Relaxed structures from a DFT study of GaEt3 adsorbed on hydroxylated wurtzite ZnO(10-10), with 3.0 terminal OH, 3.0 bridging OH and 3.0 H2O per nm²

They can include metastable forms and reference structures, such as a clean host or a free molecule. Learned potentials proposed many of the starting structures, and made any amorphous part.

A slab (C6GaH47O80Zn64), relaxed in r2SCAN+rVV10 with the first 88 atoms held:
198
Lattice="12.9027 0 0 0 10.3924 0 0 0 35" pbc="T T F"
H 1.854 4.167 5.003
H 8.318 4.17 5.008
H 1.847 9.373 5
H 8.319 9.37 5.009
H 6.069 4.037 5.57
H 12.515 4.037 5.569
H 6.075 9.238 5.571
H 12.517 9.236 5.568
O 1.286 4.003 5.761
O 5.088 4.026 5.765
O 7.744 4.007 5.762
O 11.533 4.026 5.764
O 1.282 9.206 5.76
O 5.092 9.226 5.764
O 7.747 9.205 5.763
O 11.533 9.224 5.76
H 4.942 3.122 6.176
H 11.389 3.121 6.174
H 4.946 8.321 6.171
H 11.388 8.32 6.169
H 1.544 2.453 6.562
H 7.999 2.456 6.565
H 1.546 7.647 6.561
H 8.002 7.651 6.565
O 4.84 1.925 7.349
O 11.291 1.925 7.347
Zn 1.596 5.087 7.326
Zn 8.048 5.091 7.327
O 4.841 7.121 7.347
O 11.292 7.121 7.347
Zn 1.595 10.286 7.326
Zn 8.048 10.287 7.33
Zn 4.858 0.016 7.388
Zn 11.307 0.016 7.384
O 1.598 1.899 7.387
O 8.049 1.902 7.389
Zn 4.857 5.213 7.388
Zn 11.308 5.212 7.388
O 1.599 7.095 7.386
O 8.051 7.097 7.39
Zn 3.285 2.573 8.286
Zn 6.37 2.577 8.334
Zn 9.738 2.574 8.288
Zn 12.822 2.575 8.333
O 3.223 4.545 8.29
O 9.675 4.546 8.292
Zn 3.287 7.769 8.285
Zn 6.372 7.772 8.333
Zn 9.739 7.77 8.288
Zn 12.823 7.772 8.332
O 3.223 9.742 8.289
O 9.676 9.742 8.292
O 0.008 4.541 8.365
O 6.46 4.542 8.366
O 0.007 9.737 8.365
O 6.46 9.737 8.367
O 3.217 1.942 10.145
O 9.669 1.943 10.146
O 3.217 7.139 10.144
O 9.669 7.139 10.147
O 0 1.941 10.18
O 6.451 1.942 10.181
Zn 0.002 5.164 10.217
Zn 3.221 5.161 10.169
Zn 6.453 5.164 10.218
Zn 9.673 5.161 10.171
O 0 7.138 10.18
O 6.451 7.138 10.181
Zn 0.001 10.359 10.217
Zn 3.221 10.357 10.169
Zn 6.452 10.36 10.218
Zn 9.673 10.357 10.171
Zn 1.617 2.58 11.08
Zn 4.825 2.575 11.082
Zn 8.068 2.58 11.08
Zn 11.278 2.576 11.082
O 1.624 4.546 11.136
O 4.824 4.545 11.131
O 8.075 4.546 11.136
O 11.277 4.545 11.132
Zn 1.617 7.777 11.079
Zn 4.826 7.771 11.081
Zn 8.068 7.777 11.08
Zn 11.279 7.772 11.082
O 1.623 9.742 11.136
O 4.824 9.74 11.131
O 8.075 9.743 11.136
O 11.276 9.74 11.132
O 8.047 7.158 12.949
O 11.289 7.154 12.949
O 1.606 1.962 12.952
O 4.837 1.958 12.957
O 8.046 1.963 12.951
O 11.29 1.96 12.954
Zn 1.615 5.194 12.986
Zn 4.837 5.186 12.984
Zn 8.056 5.19 12.986
Zn 11.287 5.184 12.98
O 1.617 7.163 12.959
O 4.833 7.16 12.967
Zn 1.619 10.384 12.991
Zn 4.835 10.376 12.987
Zn 8.059 10.387 12.988
Zn 11.287 10.382 12.982
Zn -0.001 2.574 13.907
Zn 3.218 2.591 13.882
Zn 6.446 2.573 13.917
Zn 9.666 2.579 13.877
O 0.004 4.551 13.904
O 3.221 4.569 13.923
O 6.45 4.552 13.919
O 9.669 4.552 13.895
Zn 3.222 7.772 13.922
Zn 6.45 7.781 13.914
Zn 9.665 7.781 13.871
Zn 12.9 7.786 13.888
O 3.223 9.744 13.919
O 0.002 9.761 13.914
O 6.453 9.758 13.925
O 9.67 9.752 13.903
O 3.21 1.969 15.729
O 9.656 1.959 15.724
Zn 9.743 5.186 15.738
Zn 12.826 5.191 15.749
O 9.663 7.148 15.714
O 12.891 7.157 15.749
Zn 3.307 0.003 15.765
O 6.447 1.967 15.797
O 12.894 1.968 15.784
Zn 3.292 5.189 15.775
Zn 6.399 5.185 15.77
O 3.214 7.158 15.803
O 6.459 7.155 15.782
Zn 6.393 10.384 15.787
Zn 9.745 10.386 15.752
Zn 12.824 10.389 15.774
Zn 4.816 2.617 16.715
Zn 11.264 2.622 16.7
O 1.601 4.513 16.682
O 4.842 4.534 16.73
O 8.071 4.514 16.694
O 11.286 4.534 16.71
Zn 1.595 7.732 16.748
Zn 4.844 7.835 16.732
Zn 11.268 7.829 16.67
O 1.609 9.727 16.672
O 4.845 9.737 16.728
O 8.071 9.699 16.696
O 11.282 9.733 16.721
Zn 1.612 2.5 16.766
Zn 8.072 2.508 16.771
Zn 8.08 7.69 16.77
H 1.578 5.017 17.527
H 8.143 5.082 17.511
H 1.642 10.265 17.509
H 8.123 10.253 17.521
H 4.913 5.614 17.828
H 11.206 5.686 17.824
H 11.198 0.543 17.941
H 4.727 0.543 17.962
O 1.922 1.423 18.32
O 8.384 1.416 18.325
O 4.574 1.456 18.341
O 11.039 1.451 18.327
O 5.019 6.533 18.276
O 8.455 6.606 18.317
O 11.126 6.592 18.274
O 1.367 6.699 18.379
H 3.589 1.464 18.534
H 10.056 1.454 18.52
H 10.162 6.634 18.534
H 0.423 6.682 18.599
H 3.167 4.395 18.97
H 4.393 6.599 19.014
H 2.868 9.518 19.026
H 1.382 1.596 19.096
H 7.824 1.575 19.089
H 7.855 6.728 19.058
H 12.549 8.851 19.207
H 4.336 8.638 19.369
C 3.346 8.877 19.774
H 1.656 4.218 19.854
C 2.737 4.348 19.977
Ga 2.172 7.299 20.179
C 12.741 9.068 20.265
H 0.509 9.933 20.285
H 3.123 3.432 20.435
H 11.786 9.391 20.692
C 3.06 5.602 20.794
H 4.142 0.189 20.914
H 4.149 5.708 20.888
H 12.647 7.031 20.996
C 0.451 7.869 20.995
C 3.534 9.684 21.067
H 2.574 10.004 21.48
H 2.711 5.456 21.823
H 4.027 9.088 21.841
H 0.612 8.12 22.049

A slab (C6GaH47O80Zn64), relaxed in r2SCAN+rVV10 with the first 88 atoms held:
198
Lattice="12.9027 0 0 0 10.3924 0 0 0 35" pbc="T T F"
H 1.854 4.167 5.003
H 8.318 4.17 5.008
H 1.847 9.373 5
H 8.319 9.37 5.009
H 6.069 4.037 5.57
H 12.515 4.037 5.569
H 6.075 9.238 5.571
H 12.517 9.236 5.568
O 1.286 4.003 5.761
O 5.088 4.026 5.765
O 7.744 4.007 5.762
O 11.533 4.026 5.764
O 1.282 9.206 5.76
O 5.092 9.226 5.764
O 7.747 9.205 5.763
O 11.533 9.224 5.76
H 4.942 3.122 6.176
H 11.389 3.121 6.174
H 4.946 8.321 6.171
H 11.388 8.32 6.169
H 1.544 2.453 6.562
H 7.999 2.456 6.565
H 1.546 7.647 6.561
H 8.002 7.651 6.565
O 4.84 1.925 7.349
O 11.291 1.925 7.347
Zn 1.596 5.087 7.326
Zn 8.048 5.091 7.327
O 4.841 7.121 7.347
O 11.292 7.121 7.347
Zn 1.595 10.286 7.326
Zn 8.048 10.287 7.33
Zn 4.858 0.016 7.388
Zn 11.307 0.016 7.384
O 1.598 1.899 7.387
O 8.049 1.902 7.389
Zn 4.857 5.213 7.388
Zn 11.308 5.212 7.388
O 1.599 7.095 7.386
O 8.051 7.097 7.39
Zn 3.285 2.573 8.286
Zn 6.37 2.577 8.334
Zn 9.738 2.574 8.288
Zn 12.822 2.575 8.333
O 3.223 4.545 8.29
O 9.675 4.546 8.292
Zn 3.287 7.769 8.285
Zn 6.372 7.772 8.333
Zn 9.739 7.77 8.288
Zn 12.823 7.772 8.332
O 3.223 9.742 8.289
O 9.676 9.742 8.292
O 0.008 4.541 8.365
O 6.46 4.542 8.366
O 0.007 9.737 8.365
O 6.46 9.737 8.367
O 3.217 1.942 10.145
O 9.669 1.943 10.146
O 3.217 7.139 10.144
O 9.669 7.139 10.147
O 0 1.941 10.18
O 6.451 1.942 10.181
Zn 0.002 5.164 10.217
Zn 3.221 5.161 10.169
Zn 6.453 5.164 10.218
Zn 9.673 5.161 10.171
O 0 7.138 10.18
O 6.451 7.138 10.181
Zn 0.001 10.359 10.217
Zn 3.221 10.357 10.169
Zn 6.452 10.36 10.218
Zn 9.673 10.357 10.171
Zn 1.617 2.58 11.08
Zn 4.825 2.575 11.082
Zn 8.068 2.58 11.08
Zn 11.278 2.576 11.082
O 1.624 4.546 11.136
O 4.824 4.545 11.131
O 8.075 4.546 11.136
O 11.277 4.545 11.132
Zn 1.617 7.777 11.079
Zn 4.826 7.771 11.081
Zn 8.068 7.777 11.08
Zn 11.279 7.772 11.082
O 1.623 9.742 11.136
O 4.824 9.74 11.131
O 8.075 9.743 11.136
O 11.276 9.74 11.132
O 8.048 7.156 12.944
O 11.288 7.152 12.946
O 1.609 1.962 12.953
O 4.833 1.958 12.958
O 8.047 1.963 12.951
O 11.293 1.96 12.955
Zn 1.617 5.191 12.989
Zn 4.831 5.186 12.986
Zn 8.058 5.189 12.985
Zn 11.291 5.182 12.981
O 1.619 7.161 12.959
O 4.825 7.16 12.969
Zn 1.622 10.384 12.992
Zn 4.83 10.375 12.988
Zn 8.061 10.388 12.987
Zn 11.291 10.382 12.983
Zn 0.002 2.57 13.911
Zn 3.218 2.594 13.889
Zn 6.444 2.572 13.914
Zn 9.667 2.579 13.876
O 0.006 4.546 13.905
O 6.449 4.55 13.912
O 3.22 4.572 13.938
O 9.671 4.55 13.893
Zn 3.216 7.765 13.937
Zn 6.45 7.785 13.9
Zn 9.665 7.782 13.865
Zn 12.9 7.789 13.878
O 3.221 9.739 13.926
O 0.006 9.764 13.919
O 6.453 9.761 13.92
O 9.673 9.753 13.902
O 3.212 1.969 15.736
O 9.659 1.959 15.724
Zn 9.744 5.184 15.735
Zn 12.828 5.189 15.749
O 9.658 7.146 15.706
O 12.881 7.155 15.731
Zn 3.303 0.002 15.77
Zn 6.398 -0.001 15.781
O 6.447 1.972 15.796
O 12.897 1.963 15.789
Zn 3.292 5.185 15.799
Zn 6.402 5.182 15.761
O 3.202 7.156 15.827
O 6.466 7.153 15.762
Zn 9.751 10.387 15.752
Zn 12.835 10.384 15.784
Zn 4.819 2.625 16.722
Zn 11.266 2.624 16.702
O 1.599 4.506 16.701
O 4.853 4.542 16.738
O 8.073 4.514 16.69
O 11.286 4.536 16.712
Zn 4.859 7.838 16.707
Zn 11.261 7.828 16.652
O 1.616 9.715 16.694
O 4.851 9.74 16.722
O 8.073 9.7 16.691
O 11.286 9.731 16.725
Zn 1.613 2.494 16.776
Zn 8.073 2.509 16.77
Zn 1.571 7.718 16.766
Zn 8.076 7.691 16.762
H 1.524 5.02 17.538
H 8.142 5.085 17.506
H 1.661 10.25 17.532
H 8.123 10.252 17.517
H 4.987 5.655 17.836
H 11.19 5.692 17.823
H 4.736 0.542 17.945
H 11.191 0.543 17.932
O 1.932 1.411 18.326
O 4.576 1.447 18.338
O 8.381 1.415 18.323
O 11.034 1.449 18.324
O 5.109 6.572 18.272
O 8.45 6.611 18.311
O 11.103 6.6 18.268
O 1.18 6.666 18.356
H 3.588 1.448 18.523
H 10.051 1.453 18.518
H 10.136 6.642 18.525
H 0.234 6.701 18.565
H 3.501 8.643 18.676
H 4.441 6.644 18.972
H 7.838 6.73 19.044
H 1.415 1.61 19.112
H 7.821 1.574 19.087
H 3.399 4.783 19.206
C 3.188 8.577 19.729
H 2.455 9.386 19.838
H 1.141 4 20.017
H 12.472 8.601 19.98
Ga 2.152 6.898 20.126
C 3.028 5.088 20.195
H 4.861 9.826 20.418
H 5.165 8.096 20.55
C 4.389 8.863 20.637
H 2.447 3.033 20.718
C 2.017 4.041 20.676
H 3.904 5.081 20.853
C 12.766 8.503 21.031
H 12.787 6.341 21.152
C 0.578 7.177 21.304
H 0.506 9.358 21.258
H 11.853 8.622 21.624
H 1.64 4.277 21.674
H 4.088 8.883 21.687
H 0.875 7.123 22.356

A slab (C6GaH47O80Zn64), relaxed in r2SCAN+rVV10 with the first 88 atoms held:
198
Lattice="12.9027 0 0 0 10.3924 0 0 0 35" pbc="T T F"
H 1.854 4.167 5.003
H 8.318 4.17 5.008
H 1.847 9.373 5
H 8.319 9.37 5.009
H 6.069 4.037 5.57
H 12.515 4.037 5.569
H 6.075 9.238 5.571
H 12.517 9.236 5.568
O 1.286 4.003 5.761
O 5.088 4.026 5.765
O 7.744 4.007 5.762
O 11.533 4.026 5.764
O 1.282 9.206 5.76
O 5.092 9.226 5.764
O 7.747 9.205 5.763
O 11.533 9.224 5.76
H 4.942 3.122 6.176
H 11.389 3.121 6.174
H 4.946 8.321 6.171
H 11.388 8.32 6.169
H 1.544 2.453 6.562
H 7.999 2.456 6.565
H 1.546 7.647 6.561
H 8.002 7.651 6.565
O 4.84 1.925 7.349
O 11.291 1.925 7.347
Zn 1.596 5.087 7.326
Zn 8.048 5.091 7.327
O 4.841 7.121 7.347
O 11.292 7.121 7.347
Zn 1.595 10.286 7.326
Zn 8.048 10.287 7.33
Zn 4.858 0.016 7.388
Zn 11.307 0.016 7.384
O 1.598 1.899 7.387
O 8.049 1.902 7.389
Zn 4.857 5.213 7.388
Zn 11.308 5.212 7.388
O 1.599 7.095 7.386
O 8.051 7.097 7.39
Zn 3.285 2.573 8.286
Zn 6.37 2.577 8.334
Zn 9.738 2.574 8.288
Zn 12.822 2.575 8.333
O 3.223 4.545 8.29
O 9.675 4.546 8.292
Zn 3.287 7.769 8.285
Zn 6.372 7.772 8.333
Zn 9.739 7.77 8.288
Zn 12.823 7.772 8.332
O 3.223 9.742 8.289
O 9.676 9.742 8.292
O 0.008 4.541 8.365
O 6.46 4.542 8.366
O 0.007 9.737 8.365
O 6.46 9.737 8.367
O 3.217 1.942 10.145
O 9.669 1.943 10.146
O 3.217 7.139 10.144
O 9.669 7.139 10.147
O 0 1.941 10.18
O 6.451 1.942 10.181
Zn 0.002 5.164 10.217
Zn 3.221 5.161 10.169
Zn 6.453 5.164 10.218
Zn 9.673 5.161 10.171
O 0 7.138 10.18
O 6.451 7.138 10.181
Zn 0.001 10.359 10.217
Zn 3.221 10.357 10.169
Zn 6.452 10.36 10.218
Zn 9.673 10.357 10.171
Zn 1.617 2.58 11.08
Zn 4.825 2.575 11.082
Zn 8.068 2.58 11.08
Zn 11.278 2.576 11.082
O 1.624 4.546 11.136
O 4.824 4.545 11.131
O 8.075 4.546 11.136
O 11.277 4.545 11.132
Zn 1.617 7.777 11.079
Zn 4.826 7.771 11.081
Zn 8.068 7.777 11.08
Zn 11.279 7.772 11.082
O 1.623 9.742 11.136
O 4.824 9.74 11.131
O 8.075 9.743 11.136
O 11.276 9.74 11.132
O 8.048 7.156 12.944
O 11.289 7.153 12.946
O 1.61 1.962 12.953
O 4.833 1.958 12.958
O 8.048 1.963 12.951
O 11.293 1.96 12.955
Zn 1.617 5.192 12.989
Zn 4.832 5.187 12.986
Zn 8.058 5.189 12.985
Zn 11.291 5.182 12.981
O 1.619 7.161 12.959
O 4.825 7.16 12.969
Zn 1.622 10.385 12.992
Zn 4.83 10.375 12.988
Zn 8.062 10.389 12.987
Zn 11.291 10.382 12.983
Zn 0.002 2.57 13.911
Zn 3.219 2.594 13.889
Zn 6.444 2.572 13.913
Zn 9.668 2.579 13.876
O 0.006 4.546 13.905
O 6.449 4.55 13.912
O 3.221 4.572 13.938
O 9.671 4.551 13.893
Zn 3.216 7.766 13.937
Zn 6.45 7.785 13.9
Zn 9.665 7.782 13.865
Zn 12.9 7.79 13.877
O 3.221 9.739 13.926
O 0.006 9.764 13.919
O 6.454 9.761 13.92
O 9.673 9.753 13.902
O 3.213 1.969 15.735
O 9.659 1.959 15.724
Zn 9.744 5.184 15.735
Zn 12.828 5.189 15.749
O 9.659 7.146 15.705
O 12.881 7.155 15.731
Zn 3.304 0.002 15.77
Zn 6.399 0 15.78
O 6.447 1.973 15.795
O 12.898 1.964 15.789
Zn 3.292 5.186 15.799
Zn 6.403 5.182 15.76
O 3.202 7.157 15.827
O 6.466 7.153 15.761
Zn 9.751 10.388 15.752
Zn 12.835 10.385 15.784
Zn 4.819 2.625 16.722
Zn 11.267 2.624 16.702
O 1.6 4.506 16.701
O 4.854 4.542 16.738
O 8.074 4.514 16.69
O 11.286 4.536 16.712
Zn 4.859 7.838 16.707
Zn 11.262 7.828 16.652
O 1.616 9.715 16.693
O 4.852 9.741 16.721
O 8.074 9.7 16.69
O 11.287 9.731 16.725
Zn 1.613 2.494 16.776
Zn 8.074 2.509 16.769
Zn 1.571 7.719 16.765
Zn 8.077 7.691 16.761
H 1.524 5.021 17.538
H 8.143 5.085 17.506
H 1.662 10.25 17.532
H 8.123 10.252 17.516
H 4.988 5.655 17.835
H 11.189 5.692 17.822
H 4.737 0.542 17.945
H 11.191 0.544 17.933
O 1.933 1.412 18.326
O 4.576 1.448 18.338
O 8.381 1.415 18.322
O 11.034 1.45 18.324
O 5.113 6.572 18.27
O 8.449 6.61 18.311
O 11.103 6.6 18.267
O 1.179 6.665 18.353
H 3.587 1.449 18.521
H 10.051 1.454 18.517
H 10.136 6.642 18.525
H 0.232 6.699 18.562
H 3.497 8.64 18.667
H 4.445 6.646 18.971
H 7.837 6.729 19.042
H 1.417 1.611 19.112
H 7.822 1.575 19.087
H 3.396 4.786 19.197
C 3.187 8.576 19.721
H 2.454 9.386 19.829
H 1.14 4.002 20.013
H 12.475 8.594 19.961
Ga 2.152 6.897 20.123
C 3.027 5.087 20.188
H 4.86 9.829 20.404
H 5.168 8.1 20.537
C 4.39 8.866 20.625
H 2.447 3.031 20.705
C 2.017 4.04 20.669
H 3.906 5.078 20.844
C 12.76 8.501 21.015
H 12.788 6.339 21.149
H 0.495 9.358 21.245
C 0.575 7.178 21.297
H 11.842 8.617 21.6
H 1.644 4.271 21.669
H 4.092 8.886 21.676
H 0.87 7.131 22.351

A slab (C6GaH47O80Zn64), relaxed in r2SCAN+rVV10 with the first 88 atoms held:
198
Lattice="12.9027 0 0 0 10.3924 0 0 0 35" pbc="T T F"
H 1.854 4.167 5.003
H 8.318 4.17 5.008
H 1.847 9.373 5
H 8.319 9.37 5.009
H 6.069 4.037 5.57
H 12.515 4.037 5.569
H 6.075 9.238 5.571
H 12.517 9.236 5.568
O 1.286 4.003 5.761
O 5.088 4.026 5.765
O 7.744 4.007 5.762
O 11.533 4.026 5.764
O 1.282 9.206 5.76
O 5.092 9.226 5.764
O 7.747 9.205 5.763
O 11.533 9.224 5.76
H 4.942 3.122 6.176
H 11.389 3.121 6.174
H 4.946 8.321 6.171
H 11.388 8.32 6.169
H 1.544 2.453 6.562
H 7.999 2.456 6.565
H 1.546 7.647 6.561
H 8.002 7.651 6.565
O 4.84 1.925 7.349
O 11.291 1.925 7.347
Zn 1.596 5.087 7.326
Zn 8.048 5.091 7.327
O 4.841 7.121 7.347
O 11.292 7.121 7.347
Zn 1.595 10.286 7.326
Zn 8.048 10.287 7.33
Zn 4.858 0.016 7.388
Zn 11.307 0.016 7.384
O 1.598 1.899 7.387
O 8.049 1.902 7.389
Zn 4.857 5.213 7.388
Zn 11.308 5.212 7.388
O 1.599 7.095 7.386
O 8.051 7.097 7.39
Zn 3.285 2.573 8.286
Zn 6.37 2.577 8.334
Zn 9.738 2.574 8.288
Zn 12.822 2.575 8.333
O 3.223 4.545 8.29
O 9.675 4.546 8.292
Zn 3.287 7.769 8.285
Zn 6.372 7.772 8.333
Zn 9.739 7.77 8.288
Zn 12.823 7.772 8.332
O 3.223 9.742 8.289
O 9.676 9.742 8.292
O 0.008 4.541 8.365
O 6.46 4.542 8.366
O 0.007 9.737 8.365
O 6.46 9.737 8.367
O 3.217 1.942 10.145
O 9.669 1.943 10.146
O 3.217 7.139 10.144
O 9.669 7.139 10.147
O 0 1.941 10.18
O 6.451 1.942 10.181
Zn 0.002 5.164 10.217
Zn 3.221 5.161 10.169
Zn 6.453 5.164 10.218
Zn 9.673 5.161 10.171
O 0 7.138 10.18
O 6.451 7.138 10.181
Zn 0.001 10.359 10.217
Zn 3.221 10.357 10.169
Zn 6.452 10.36 10.218
Zn 9.673 10.357 10.171
Zn 1.617 2.58 11.08
Zn 4.825 2.575 11.082
Zn 8.068 2.58 11.08
Zn 11.278 2.576 11.082
O 1.624 4.546 11.136
O 4.824 4.545 11.131
O 8.075 4.546 11.136
O 11.277 4.545 11.132
Zn 1.617 7.777 11.079
Zn 4.826 7.771 11.081
Zn 8.068 7.777 11.08
Zn 11.279 7.772 11.082
O 1.623 9.742 11.136
O 4.824 9.74 11.131
O 8.075 9.743 11.136
O 11.276 9.74 11.132
O 8.047 7.157 12.944
O 11.289 7.154 12.947
O 1.611 1.962 12.954
O 4.833 1.958 12.958
O 8.047 1.963 12.951
O 11.293 1.959 12.954
Zn 1.617 5.19 12.989
Zn 4.832 5.187 12.985
Zn 8.06 5.19 12.983
Zn 11.29 5.183 12.979
O 1.619 7.16 12.959
O 4.824 7.161 12.97
Zn 1.623 10.385 12.992
Zn 4.828 10.375 12.988
Zn 8.059 10.389 12.988
Zn 11.291 10.382 12.983
Zn 0.002 2.569 13.912
Zn 3.219 2.594 13.891
Zn 6.444 2.571 13.915
Zn 9.668 2.579 13.875
O 0.004 4.545 13.902
O 6.452 4.549 13.906
O 3.221 4.572 13.935
O 9.672 4.551 13.893
Zn -0.001 7.789 13.879
Zn 3.214 7.764 13.94
Zn 6.449 7.788 13.896
Zn 9.665 7.783 13.864
O 3.221 9.738 13.929
O 0.007 9.764 13.919
O 6.45 9.764 13.924
O 9.672 9.754 13.901
O 3.216 1.967 15.737
O 9.66 1.962 15.723
Zn 9.746 5.184 15.735
Zn 12.823 5.192 15.745
O 9.656 7.146 15.703
O 12.882 7.158 15.733
Zn 9.749 10.391 15.75
Zn 3.3 0 15.773
O 6.446 1.971 15.797
O 12.898 1.958 15.788
Zn 3.294 5.184 15.796
Zn 6.412 5.189 15.751
O 3.2 7.156 15.833
O 6.466 7.16 15.758
Zn 6.39 10.391 15.787
Zn 12.84 10.379 15.785
Zn 11.258 7.83 16.647
Zn 4.821 2.633 16.725
Zn 11.269 2.626 16.701
O 1.595 4.499 16.677
O 4.866 4.549 16.723
O 8.075 4.515 16.688
O 11.286 4.538 16.714
Zn 4.858 7.84 16.705
O 1.618 9.703 16.704
O 4.843 9.741 16.738
O 8.072 9.703 16.69
O 11.285 9.732 16.722
Zn 1.614 2.494 16.774
Zn 8.073 2.51 16.768
Zn 1.569 7.706 16.78
Zn 8.076 7.694 16.76
H 1.515 5.001 17.52
H 8.143 5.085 17.504
H 1.663 10.261 17.531
H 8.122 10.255 17.516
H 5.006 5.669 17.836
H 11.19 5.702 17.83
H 11.187 0.543 17.921
H 4.734 0.55 17.948
O 1.928 1.393 18.313
O 8.383 1.418 18.322
O 11.036 1.447 18.32
O 4.578 1.456 18.343
O 5.127 6.585 18.27
O 8.447 6.612 18.308
O 11.097 6.611 18.269
O 1.168 6.627 18.353
H 3.591 1.462 18.525
H 10.053 1.456 18.515
H 10.128 6.648 18.523
H 0.229 6.692 18.583
H 3.435 4.556 18.773
H 4.461 6.653 18.974
H 7.83 6.726 19.037
H 3.425 8.489 18.994
H 1.399 1.557 19.098
H 7.825 1.582 19.087
C 3.085 4.686 19.804
H 2.291 3.939 19.933
C 3.186 8.208 20.033
Ga 2.183 6.458 20.105
H 1.359 9.399 20.111
H 12.431 4.868 20.253
H 4.647 3.376 20.629
H 4.15 8.178 20.555
C 2.315 9.314 20.638
H 2.798 10.297 20.597
H 5.057 5.088 20.668
C 4.23 4.378 20.775
H 12.885 7.23 21.146
C 12.777 5.069 21.273
C 0.649 6.386 21.362
H 0.497 4.22 21.569
H 2.078 9.105 21.684
H 3.897 4.442 21.815
H 11.89 5.056 21.915
H 0.996 6.546 22.388

The free adsorbate (C6GaH15), relaxed in r2SCAN+rVV10:
22
C6GaH15
Ga 0.158 -0.236 0.092
C 1.558 2.25 0.494
C 1.247 1.245 -0.626
H 2.14 3.102 0.13
H 0.645 2.654 0.94
H 2.135 1.792 1.301
H 2.176 0.869 -1.061
H 0.7 1.749 -1.429
C 0.445 -3.047 -0.555
C 0.913 -2.017 0.483
H 0.771 -2.784 -1.564
H 0.836 -4.046 -0.344
H -0.645 -3.128 -0.58
H 0.593 -2.332 1.481
H 2.005 -1.972 0.501
C -2.331 1.337 -0.241
C -1.746 0.118 0.472
H -1.768 2.245 -0.012
H -2.306 1.218 -1.327
H -3.372 1.523 0.037
H -2.328 -0.782 0.248
H -1.826 0.241 1.56
